Relaxed surfaces of MoTi3Ge4Sb4 (C2/m)

Miller indices refer to the conventional cell with roughly a = 10.4 Å, b = 10.4 Å, c = 8.2 Å, beta = 90.0°. A slab's termination, or an adsorbate's site, needn't be the most stable one. Unless it was free, the lattice is the bulk crystal's, which may come from another functional.

A (001) slab (16 Ge, 4 Mo, 16 Sb and 12 Ti atoms), relaxed in r2SCAN:
48
Lattice="7.3855 0 0 0.0014 7.3855 0 0 0 29.1553" pbc="T T F"
Sb 0.872 0.872 7.368
Sb 4.658 0.87 7.377
Sb 0.871 4.658 7.377
Sb 4.664 4.663 7.362
Ti 6.459 2.762 8.409
Ti 2.763 6.458 8.409
Ti 2.773 2.773 8.517
Mo 6.466 6.464 8.605
Ge 2.77 0.923 10.488
Ge 6.45 0.932 10.525
Ge 0.924 2.769 10.488
Ge 4.614 2.773 10.493
Ge 2.774 4.613 10.493
Ge 6.458 4.612 10.535
Ge 0.933 6.45 10.525
Ge 4.613 6.457 10.535
Mo 0.919 0.919 12.484
Ti 4.616 0.926 12.507
Ti 0.927 4.616 12.507
Ti 4.613 4.612 12.487
Sb 2.76 2.759 13.618
Sb 6.474 2.758 13.627
Sb 2.759 6.474 13.627
Sb 6.47 6.469 13.638
Sb 0.917 0.917 15.518
Sb 4.628 0.912 15.528
Sb 0.913 4.628 15.528
Sb 4.628 4.627 15.537
Ti 6.46 2.77 16.648
Ti 2.771 6.46 16.648
Ti 2.775 2.774 16.669
Mo 6.468 6.467 16.671
Ge 2.774 0.929 18.621
Ge 6.454 0.936 18.631
Ge 0.929 2.774 18.621
Ge 0.937 6.454 18.631
Ge 4.613 2.773 18.663
Ge 2.774 4.613 18.663
Ge 6.463 4.617 18.667
Ge 4.618 6.463 18.667
Mo 0.922 0.922 20.55
Ti 4.614 4.613 20.638
Ti 4.624 0.928 20.746
Ti 0.928 4.624 20.746
Sb 2.723 2.723 21.794
Sb 6.517 2.728 21.778
Sb 2.729 6.516 21.778
Sb 6.515 6.514 21.787

A (001) slab with F added as an adsorbate (1 F, 16 Ge, 4 Mo, 16 Sb and 12 Ti atoms), relaxed in r2SCAN with the first 24 atoms held:
49
Lattice="7.3855 0 0 0.0014 7.3855 0 0 0 29.1553" pbc="T T F"
Sb 0.872 0.872 6.118
Sb 4.658 0.87 6.127
Sb 0.871 4.658 6.127
Sb 4.664 4.663 6.112
Ti 6.459 2.762 7.159
Ti 2.763 6.458 7.159
Ti 2.773 2.773 7.267
Mo 6.466 6.464 7.355
Ge 2.77 0.923 9.238
Ge 0.924 2.769 9.238
Ge 4.614 2.773 9.243
Ge 2.774 4.613 9.243
Ge 6.45 0.932 9.275
Ge 6.458 4.612 9.285
Ge 0.933 6.45 9.275
Ge 4.613 6.457 9.285
Mo 0.919 0.919 11.234
Ti 4.613 4.612 11.237
Ti 4.616 0.926 11.257
Ti 0.927 4.616 11.257
Sb 2.76 2.759 12.368
Sb 6.474 2.758 12.377
Sb 2.759 6.474 12.377
Sb 6.47 6.469 12.388
Sb 0.917 0.917 14.281
Sb 4.629 0.913 14.282
Sb 0.913 4.629 14.282
Sb 4.626 4.625 14.276
Ti 2.785 2.785 15.421
Ti 6.451 2.782 15.4
Ti 2.783 6.45 15.4
Mo 6.46 6.459 15.422
Ge 2.785 0.927 17.351
Ge 6.445 0.935 17.362
Ge 0.927 2.785 17.351
Ge 4.614 2.777 17.435
Ge 2.778 4.613 17.435
Ge 6.457 4.616 17.439
Ge 0.936 6.445 17.362
Ge 4.617 6.456 17.439
Mo 0.924 0.924 19.229
Ti 4.626 0.929 19.509
Ti 0.93 4.626 19.509
Ti 4.613 4.612 19.552
Sb 6.58 2.667 20.542
Sb 2.668 6.58 20.542
Sb 6.58 6.578 20.54
Sb 2.66 2.659 20.564
F 4.633 4.632 21.44

A (001) slab with F added as an adsorbate (1 F, 16 Ge, 4 Mo, 16 Sb and 12 Ti atoms), relaxed in r2SCAN with the first 24 atoms held:
49
Lattice="7.3855 0 0 0.0014 7.3855 0 0 0 29.1553" pbc="T T F"
Sb 0.872 0.872 6.118
Sb 4.658 0.87 6.127
Sb 0.871 4.658 6.127
Sb 4.664 4.663 6.112
Ti 6.459 2.762 7.159
Ti 2.763 6.458 7.159
Ti 2.773 2.773 7.267
Mo 6.466 6.464 7.355
Ge 2.77 0.923 9.238
Ge 0.924 2.769 9.238
Ge 4.614 2.773 9.243
Ge 2.774 4.613 9.243
Ge 6.45 0.932 9.275
Ge 6.458 4.612 9.285
Ge 0.933 6.45 9.275
Ge 4.613 6.457 9.285
Mo 0.919 0.919 11.234
Ti 4.613 4.612 11.237
Ti 4.616 0.926 11.257
Ti 0.927 4.616 11.257
Sb 2.76 2.759 12.368
Sb 6.474 2.758 12.377
Sb 2.759 6.474 12.377
Sb 6.47 6.469 12.388
Sb 0.917 0.917 14.263
Sb 4.629 0.913 14.277
Sb 0.913 4.629 14.277
Sb 4.627 4.626 14.274
Ti 2.775 2.774 15.413
Ti 6.459 2.773 15.4
Ti 2.775 6.458 15.4
Mo 6.465 6.464 15.412
Ge 2.771 0.923 17.364
Ge 6.45 0.928 17.375
Ge 0.924 2.77 17.364
Ge 4.61 2.77 17.416
Ge 2.771 4.609 17.416
Ge 6.462 4.618 17.418
Ge 0.929 6.449 17.375
Ge 4.62 6.461 17.419
Mo 0.897 0.897 19.3
Ti 4.66 4.66 19.425
Ti 4.678 0.902 19.465
Ti 0.903 4.677 19.465
Sb 2.728 2.727 20.4
Sb 6.549 2.732 20.518
Sb 2.734 6.548 20.517
Sb 6.517 6.516 20.673
F 2.589 2.592 22.332
